Relaxed surfaces of Th5CoSb3 (P63/mcm)

Miller indices refer to the conventional cell with roughly a = 9.4 Å, c = 6.5 Å. A slab's termination, or an adsorbate's site, needn't be the most stable one. Unless it was free, the lattice is the bulk crystal's, which may come from another functional.

A (11-20) slab (8 Co, 24 Sb and 40 Th atoms), relaxed in r2SCAN+rVV10:
72
Lattice="6.4291 0 0 0 16.336 0 0 0 34.3834" pbc="T T F"
Sb 4.822 4.83 8.398
Th 4.822 8.168 8.409
Sb 4.822 11.506 8.398
Sb 4.822 0 9.032
Th 1.607 6.019 8.956
Th 1.607 10.317 8.956
Co 0.278 8.168 9.98
Co 2.937 8.168 9.98
Th 3.254 2.578 10.133
Th 6.39 2.578 10.133
Th 3.254 13.758 10.133
Th 6.39 13.758 10.133
Sb 1.607 0 11.226
Th 4.822 6.207 11.347
Th 4.822 10.129 11.347
Sb 1.607 4.912 11.928
Sb 1.607 11.424 11.928
Th 1.607 8.168 12.29
Th 4.822 0 12.572
Sb 4.822 3.212 12.95
Sb 4.822 13.124 12.95
Th 1.607 2.003 13.731
Th 1.607 14.333 13.731
Sb 4.822 8.168 13.849
Th 3.216 5.441 14.818
Th 6.428 5.441 14.818
Th 3.216 10.895 14.818
Th 6.428 10.895 14.818
Co 3.219 0 14.862
Co 6.424 0 14.862
Sb 1.607 8.168 15.817
Th 4.822 1.994 15.99
Th 4.822 14.342 15.99
Sb 1.607 3.216 16.714
Sb 1.607 13.12 16.714
Th 1.607 0 17.138
Th 4.822 8.168 17.248
Sb 4.822 4.953 17.672
Sb 4.822 11.383 17.672
Th 1.607 6.175 18.396
Th 1.607 10.161 18.396
Sb 4.822 0 18.569
Co 0.005 8.168 19.524
Co 3.21 8.168 19.524
Th 0.001 2.728 19.567
Th 3.214 2.728 19.567
Th 0.001 13.608 19.567
Th 3.214 13.608 19.567
Sb 1.607 0 20.537
Th 4.822 6.165 20.655
Th 4.822 10.171 20.655
Sb 1.607 4.956 21.436
Sb 1.607 11.38 21.436
Th 1.607 8.168 21.814
Th 4.822 0 22.096
Sb 4.822 3.256 22.457
Sb 4.822 13.08 22.457
Th 1.607 1.961 23.039
Th 1.607 14.375 23.039
Sb 4.822 8.168 23.161
Th 0.039 5.59 24.254
Th 3.176 5.59 24.254
Th 0.039 10.746 24.254
Th 3.176 10.746 24.254
Co 3.491 0 24.406
Co 6.153 0 24.406
Th 4.822 2.148 25.429
Sb 1.607 8.168 25.355
Th 4.822 14.187 25.429
Th 1.607 0 25.978
Sb 1.607 3.338 25.988
Sb 1.607 12.998 25.988

A (10-10) slab (4 Co, 12 Sb and 20 Th atoms, net moment 0.6 μB), relaxed in r2SCAN+rVV10:
36
Lattice="6.4291 0 0 0 9.4424 0 0 0 30.2068" pbc="T T F"
Sb 1.607 1.975 7.764
Sb 4.822 7.467 7.764
Th 0 4.721 8.384
Th 3.215 4.721 8.384
Th 4.822 1.103 9.004
Th 1.607 8.34 9.004
Co 0 0 10.947
Co 3.215 0 10.947
Th 1.607 2.294 11.022
Sb 4.822 3.688 11.018
Sb 1.607 5.755 11.018
Th 4.822 7.148 11.022
Th 4.822 1.14 13.004
Th 1.607 8.302 13.004
Th 0 4.721 13.736
Th 3.215 4.721 13.736
Sb 1.607 1.853 14.232
Sb 4.822 7.589 14.232
Sb 4.822 2.869 15.974
Sb 1.607 6.574 15.974
Th 0 0 16.47
Th 3.215 0 16.47
Th 1.607 3.58 17.203
Th 4.822 5.862 17.203
Sb 1.607 1.033 19.19
Th 4.822 2.427 19.184
Th 1.607 7.015 19.184
Sb 4.822 8.409 19.19
Co 0 4.721 19.259
Co 3.215 4.721 19.259
Th 1.607 3.619 21.203
Th 4.822 5.824 21.203
Th 0 0 21.825
Th 3.215 0 21.825
Sb 4.822 2.747 22.442
Sb 1.607 6.696 22.442

A (21-30) slab (8 Co, 24 Sb and 40 Th atoms), relaxed in r2SCAN+rVV10:
72
Lattice="6.4291 0 0 0 24.97 0 0 0 29.7398" pbc="T T F"
Sb 1.607 2.444 7.927
Th 1.607 5.718 8.59
Th 4.822 3.482 8.739
Sb 1.607 8.987 9.213
Th 3.223 0.019 9.328
Th 6.421 0.019 9.328
Th 4.822 7.718 9.535
Sb 4.822 22.187 9.585
Co 3.482 5.409 10.141
Co 6.162 5.409 10.141
Sb 1.607 13.617 10.765
Sb 1.607 18.441 10.87
Th 1.607 21.762 11.033
Th 1.607 3.233 11.111
Th 0.039 10.877 11.333
Th 3.175 10.877 11.333
Sb 4.822 1.873 11.489
Th 4.822 19.683 11.74
Th 1.607 7.079 11.853
Sb 1.607 24.901 12.115
Th 0.04 15.959 12.301
Th 3.175 15.959 12.301
Th 4.822 4.996 12.391
Th 4.822 23.569 12.557
Sb 4.822 8.263 12.66
Sb 4.822 13.221 12.886
Co 3.224 21.38 13.208
Co 6.42 21.38 13.208
Sb 1.607 4.668 13.958
Sb 1.607 9.738 13.98
Th 1.607 19.231 14.01
Th 1.607 12.968 14.228
Th 0.004 1.789 14.37
Th 3.21 1.789 14.37
Sb 4.822 17.888 14.505
Th 1.607 23.141 14.787
Th 4.822 10.792 14.955
Sb 1.607 16.045 15.237
Th 3.219 7.174 15.373
Th 6.425 7.174 15.373
Th 4.822 20.966 15.513
Th 4.822 14.702 15.733
Sb 4.822 4.295 15.785
Sb 4.822 24.195 15.763
Co 0.008 12.553 16.534
Co 3.206 12.553 16.534
Sb 1.607 20.712 16.856
Sb 1.607 0.7 17.083
Th 1.607 10.363 17.186
Th 1.607 3.966 17.351
Th 3.254 17.974 17.441
Th 6.39 17.974 17.441
Sb 4.822 9.031 17.628
Th 4.822 1.884 17.89
Th 1.607 14.249 18.002
Sb 1.607 7.09 18.253
Th 3.254 23.055 18.41
Th 6.39 23.055 18.41
Th 4.822 5.729 18.633
Th 4.822 12.17 18.709
Sb 4.822 15.492 18.872
Sb 4.822 20.316 18.976
Co 0.269 3.553 19.604
Co 2.945 3.553 19.604
Th 1.607 1.243 20.208
Sb 1.607 11.746 20.157
Th 0.008 8.945 20.415
Th 3.206 8.945 20.415
Sb 4.822 24.946 20.529
Th 1.607 5.482 21.003
Th 4.822 3.245 21.153
Sb 4.822 6.519 21.815

A (0001) slab (8 Co, 24 Sb and 40 Th atoms), relaxed in r2SCAN+rVV10:
72
Lattice="9.4424 0 0 0 16.336 0 0 0 28.4783" pbc="T T F"
Th 0.129 11.025 7.935
Th 4.431 13.569 7.917
Co 4.723 8.217 8.334
Sb 7.502 13.123 9.065
Sb 8.511 8.242 9.216
Sb 7.587 3.147 9.335
Sb 3.7 16.317 9.286
Sb 2.843 4.908 9.39
Th 5.805 6.287 9.509
Sb 2.863 11.353 9.453
Th 2.47 8.136 9.594
Th 5.897 10.145 9.636
Th 1.101 1.934 9.65
Th 1.137 14.304 9.683
Th 7.138 16.301 9.672
Th 4.727 2.706 10.824
Th 9.399 5.449 10.794
Th 9.406 10.925 11.026
Th 4.746 13.601 11.013
Co 4.721 8.172 11.144
Co 9.438 16.317 11.068
Sb 6.568 4.932 12.527
Sb 5.702 0.01 12.606
Th 8.27 2.004 12.616
Sb 1.844 3.24 12.558
Th 3.549 6.157 12.632
Sb 0.976 8.165 12.605
Th 2.332 0.008 12.659
Th 7.027 8.162 12.662
Th 3.577 10.147 12.749
Sb 6.596 11.406 12.69
Sb 1.895 13.106 12.686
Th 8.306 14.356 12.741
Th 4.702 2.73 14.182
Th 9.414 5.454 14.17
Co 0 16.325 14.209
Co 4.722 8.157 14.269
Th 0.02 10.898 14.296
Th 4.75 13.623 14.309
Th 1.144 1.978 15.729
Th 5.858 6.187 15.739
Sb 7.568 3.238 15.789
Sb 2.826 4.938 15.792
Th 2.39 8.176 15.819
Th 1.172 14.325 15.846
Th 7.137 16.33 15.816
Sb 8.462 8.178 15.871
Th 5.894 10.172 15.862
Sb 2.878 11.408 15.92
Sb 3.745 16.332 15.873
Sb 7.596 13.1 15.952
Co 0 0.003 17.334
Co 4.726 8.149 17.411
Th 4.758 2.756 17.453
Th 9.418 5.434 17.467
Th 9.438 10.873 17.654
Th 4.764 13.617 17.685
Th 8.267 1.976 18.842
Th 3.584 6.135 18.796
Th 7.027 8.133 18.806
Th 3.621 10.102 18.827
Th 2.25 16.303 18.885
Sb 1.858 3.184 19.026
Th 8.359 14.454 18.97
Sb 6.578 11.314 19.142
Sb 1.878 13.075 19.089
Sb 1.023 8.148 19.193
Sb 5.652 0.075 19.264
Sb 6.663 4.956 19.413
Co -0.001 0.05 20.145
Th 4.593 2.858 20.545
Th 0.294 5.4 20.565
